Relaxed structures: Pm-3n Mo3Si(111) on Fm-3m Rh(111)

1 cell of Mo3Si(111) on 7 of Rh(111), with [1-10] along [2-31]; the film is strained by +2.8% and +2.8% in the plane and −1.8% along its normal. The learned potential PET-MAD placed the film on the substrate, for up to three pairs of terminations. DFT then relaxed up to 6 Å on each side of the interface, with the rest of the substrate held and the rest of the film rigid, and the same atoms of each slab alone.

The interface (27 Mo, 42 Rh and 9 Si atoms), relaxed in r2SCAN+rVV10:
78
Lattice="-1.3416 6.971 0 -5.3662 -4.6473 0 0 0 38.4" pbc="T T F"
Rh -5.364 -1.55 7.32
Rh -2.681 -1.55 7.32
Rh -4.022 0.774 7.32
Rh -1.339 0.774 7.32
Rh -5.364 3.098 7.32
Rh -2.681 3.098 7.32
Rh -1.339 5.421 7.32
Rh -5.365 -3.1 9.459
Rh -4.024 -0.777 9.459
Rh -1.341 -0.777 9.459
Rh -5.365 1.547 9.459
Rh -2.682 1.547 9.459
Rh -4.024 3.87 9.459
Rh -1.341 3.87 9.459
Rh -5.36 -4.643 11.621
Rh -4.019 -2.319 11.621
Rh -5.36 0.005 11.621
Rh -2.677 0.005 11.621
Rh -4.019 2.328 11.621
Rh -1.336 2.328 11.621
Rh -2.677 4.652 11.621
Rh -5.364 -1.545 13.811
Rh -2.675 -1.546 13.822
Rh -4.013 0.772 13.822
Rh -1.329 0.784 13.812
Rh -5.354 3.106 13.822
Rh -2.672 3.096 13.81
Rh -1.338 5.427 13.823
Rh -5.366 -3.076 16.011
Rh -4.026 -0.788 15.978
Rh -1.341 -0.758 15.979
Rh -2.652 1.547 16.012
Rh -5.358 1.55 15.979
Rh -4 3.874 15.977
Rh -1.346 3.858 16.014
Rh -3.993 -2.367 18.226
Rh -5.386 -0.057 18.153
Rh -2.72 0.009 18.228
Rh -0.027 0.06 18.151
Rh -3.945 2.329 18.152
Rh -2.642 4.688 18.226
Rh -1.329 2.329 18.7
Si -5.356 1.555 19.871
Mo -4.355 -1.088 20.335
Mo -1.43 -0.319 20.335
Mo -3.57 3.737 20.335
Si -1.331 2.327 21.048
Mo -4.312 -3.635 21.707
Mo -3.66 0.913 21.706
Mo -1.386 5.049 21.707
Si -2.671 -1.549 22.379
Mo -5.368 -1.173 23.071
Mo -1.001 0.601 23.073
Mo -2.989 2.899 23.07
Si -5.357 1.551 23.716
Mo -4.001 -2.707 24.437
Mo -3.013 0.185 24.434
Mo -2.346 4.849 24.434
Si -1.329 2.325 25.121
Mo -5.021 -0.189 25.814
Mo -0.321 -0.193 25.813
Mo -4.015 2.71 25.814
Si -2.67 -1.545 26.5
Mo -5.005 -2.905 27.184
Mo -2.678 1.152 27.184
Mo -1.672 4.08 27.186
Si -5.352 1.553 27.918
Mo -4.326 -0.95 28.589
Mo -1.325 -0.414 28.59
Mo -3.704 3.689 28.591
Si -1.329 2.325 29.116
Mo -4.476 -3.683 29.958
Mo -3.619 1.083 29.957
Mo -1.26 4.927 29.954
Si -2.67 -1.544 30.623
Mo -5.248 -1.435 31.091
Mo -1.281 0.633 31.099
Mo -2.826 3.127 31.091

The strained slab of Pm-3n Mo3Si(111) alone (27 Mo and 9 Si atoms), relaxed in r2SCAN+rVV10:
36
Lattice="-1.3416 6.971 0 -5.3662 -4.6473 0 0 0 25.6" pbc="T T F"
Si -5.359 1.549 7.134
Mo -4.385 -1.086 7.793
Mo -1.402 -0.291 7.792
Mo -3.56 3.7 7.79
Si -1.332 2.327 8.382
Mo -4.248 -3.638 8.976
Mo -3.698 0.859 8.976
Mo -1.418 5.103 8.978
Si -2.67 -1.549 9.738
Mo -5.367 -1.179 10.385
Mo -1.004 0.602 10.388
Mo -2.992 2.898 10.387
Si -5.358 1.55 11.039
Mo -4.017 -2.705 11.769
Mo -3.001 0.194 11.769
Mo -2.344 4.831 11.77
Si -1.33 2.323 12.452
Mo -5.022 -0.191 13.145
Mo -0.322 -0.195 13.144
Mo -4.016 2.708 13.145
Si -2.671 -1.547 13.831
Mo -5.006 -2.907 14.516
Mo -2.679 1.15 14.515
Mo -1.673 4.078 14.517
Si -5.353 1.551 15.249
Mo -4.326 -0.952 15.92
Mo -1.325 -0.416 15.921
Mo -3.705 3.687 15.922
Si -1.33 2.323 16.447
Mo -4.477 -3.685 17.289
Mo -3.62 1.081 17.288
Mo -1.261 4.925 17.285
Si -2.67 -1.546 17.954
Mo -5.249 -1.437 18.422
Mo -1.281 0.631 18.43
Mo -2.827 3.125 18.422

The interface (27 Mo, 42 Rh and 9 Si atoms), relaxed in r2SCAN+rVV10:
78
Lattice="-1.3416 6.971 0 -5.3662 -4.6473 0 0 0 38.4" pbc="T T F"
Rh -5.364 -1.55 7.151
Rh -2.681 -1.55 7.151
Rh -4.022 0.774 7.151
Rh -1.339 0.774 7.151
Rh -5.364 3.098 7.151
Rh -2.681 3.098 7.151
Rh -1.339 5.421 7.151
Rh -5.365 -3.1 9.29
Rh -4.024 -0.777 9.29
Rh -1.341 -0.777 9.29
Rh -5.365 1.547 9.29
Rh -2.682 1.547 9.29
Rh -4.024 3.87 9.29
Rh -1.341 3.87 9.29
Rh -5.36 -4.643 11.453
Rh -4.019 -2.319 11.453
Rh -5.36 0.005 11.453
Rh -2.677 0.005 11.453
Rh -4.019 2.328 11.453
Rh -1.336 2.328 11.453
Rh -2.677 4.652 11.453
Rh -4.019 0.782 13.641
Rh -5.356 3.101 13.64
Rh -2.679 3.1 13.64
Rh -5.358 -1.547 13.66
Rh -2.675 -1.547 13.652
Rh -1.335 0.78 13.65
Rh -1.332 5.425 13.651
Rh -5.354 -3.099 15.812
Rh -4.018 -0.768 15.81
Rh -1.335 -0.771 15.806
Rh -5.34 1.571 15.838
Rh -2.703 1.557 15.838
Rh -4.01 3.846 15.84
Rh -1.339 3.871 15.809
Rh -3.987 -2.356 17.997
Rh -5.344 0.047 17.991
Rh -2.619 0.052 18.025
Rh -6.684 2.25 18.033
Rh -1.379 2.318 17.993
Rh -2.748 4.674 18.025
Rh -4.01 2.323 18.881
Mo -5.267 -3.223 20.006
Mo -3.955 -0.612 20.004
Mo -1.506 3.861 20.003
Si -1.341 -0.768 20.325
Mo -5.359 1.156 21.125
Mo -2.338 1.767 21.127
Mo -4.377 4.076 21.124
Si -5.367 -1.539 22.008
Mo -5.373 -4.275 22.552
Mo -2.996 -0.178 22.553
Mo -2.363 4.481 22.552
Si -4.026 2.335 23.185
Mo -3.683 -2.131 23.949
Mo -5.695 0.216 23.95
Mo -1.354 1.943 23.95
Si -1.343 -0.766 24.637
Mo -3.69 0.594 25.303
Mo -5.7 2.912 25.303
Mo -2.687 3.493 25.302
Si -5.367 -1.54 25.994
Mo -2.694 -1.925 26.683
Mo -6.372 0.967 26.683
Mo -1.669 0.984 26.683
Si -4.028 2.335 27.398
Mo -5.027 -3.276 28.064
Mo -4.036 -0.378 28.06
Mo -1.674 3.68 28.062
Si -1.343 -0.767 28.692
Mo -5.446 1.205 29.47
Mo -2.341 1.666 29.47
Mo -4.289 4.128 29.473
Si -5.369 -1.538 30.056
Mo -3.031 -0.309 30.655
Mo -0.113 0.456 30.653
Mo -2.235 4.517 30.66
Si -4.023 2.333 31.274

The strained slab of Pm-3n Mo3Si(111) alone (27 Mo and 9 Si atoms), relaxed in r2SCAN+rVV10:
36
Lattice="-1.3416 6.971 0 -5.3662 -4.6473 0 0 0 25.6" pbc="T T F"
Mo -5.269 -3.247 7.181
Mo -3.945 -0.598 7.181
Mo -1.548 3.87 7.179
Si -1.351 -0.764 7.667
Mo -5.3 1.063 8.269
Mo -2.305 1.868 8.268
Mo -4.487 4.057 8.269
Si -5.374 -1.542 9.16
Mo -5.378 -4.289 9.707
Mo -2.991 -0.171 9.711
Mo -2.381 4.485 9.711
Si -4.036 2.333 10.337
Mo -3.68 -2.113 11.1
Mo -5.719 0.215 11.103
Mo -1.354 1.927 11.101
Si -1.349 -0.767 11.795
Mo -3.696 0.593 12.457
Mo -5.707 2.911 12.456
Mo -2.693 3.491 12.455
Si -5.374 -1.541 13.148
Mo -2.7 -1.926 13.837
Mo -6.378 0.966 13.837
Mo -1.675 0.982 13.837
Si -4.034 2.334 14.552
Mo -5.033 -3.277 15.218
Mo -4.042 -0.38 15.214
Mo -1.68 3.679 15.216
Si -1.35 -0.768 15.845
Mo -5.453 1.204 16.624
Mo -2.347 1.665 16.624
Mo -4.295 4.127 16.627
Si -5.375 -1.539 17.21
Mo -3.038 -0.311 17.809
Mo -0.119 0.455 17.807
Mo -2.241 4.516 17.813
Si -4.03 2.332 18.428
